Relaxed crystal structures

LaRu2As2 (I4/mmm), relaxed in r2SCAN:
{"group": "I4/mmm", "cell": {"a": 4.175, "c": 10.942}, "sites": [["La", "2a", 0, 0, 0], ["Ru", "4d", 0, 0.5, 0.25], ["As", "4e", 0, 0, 0.362]]}

LaRh5As3 (Cmcm), relaxed in r2SCAN:
{"group": "Cmcm", "cell": {"a": 3.979, "b": 12.492, "c": 12.486}, "sites": [["La", "4c", 0, 0.8392, 0.25], ["Rh", "8f", 0, 0.559, 0.1401], ["Rh", "8f", 0, 0.2033, 0.0743], ["Rh", "4a", 0, 0, 0], ["As", "8f", 0, 0.3858, 0.0457], ["As", "4c", 0, 0.1095, 0.25]]}

LaRu3As2 (P6/mmm), relaxed in r2SCAN:
{"group": "P6/mmm", "cell": {"a": 5.735, "c": 3.683}, "sites": [["La", "1a", 0, 0, 0], ["Ru", "3g", 0.5, 0, 0.5], ["As", "2c", "1/3", "2/3", 0]]}

LaPt2As2 (P4/nmm), relaxed in r2SCAN:
{"group": "P4/nmm", "origin": 2, "cell": {"a": 4.504, "c": 9.767}, "sites": [["La", "2c", 0.25, 0.25, 0.2484], ["Pt", "2a", 0.75, 0.25, 0], ["Pt", "2c", 0.25, 0.25, 0.6159], ["As", "2b", 0.75, 0.25, 0.5], ["As", "2c", 0.25, 0.25, 0.8706]]}

LaRu5As3 (Cmcm), relaxed in r2SCAN:
{"group": "Cmcm", "cell": {"a": 3.999, "b": 12.619, "c": 12.197}, "sites": [["La", "4c", 0, 0.8338, 0.25], ["Ru", "8f", 0, 0.5544, 0.1479], ["Ru", "8f", 0, 0.1996, 0.0699], ["Ru", "4a", 0, 0, 0], ["As", "8f", 0, 0.3835, 0.0454], ["As", "4c", 0, 0.1253, 0.25]]}
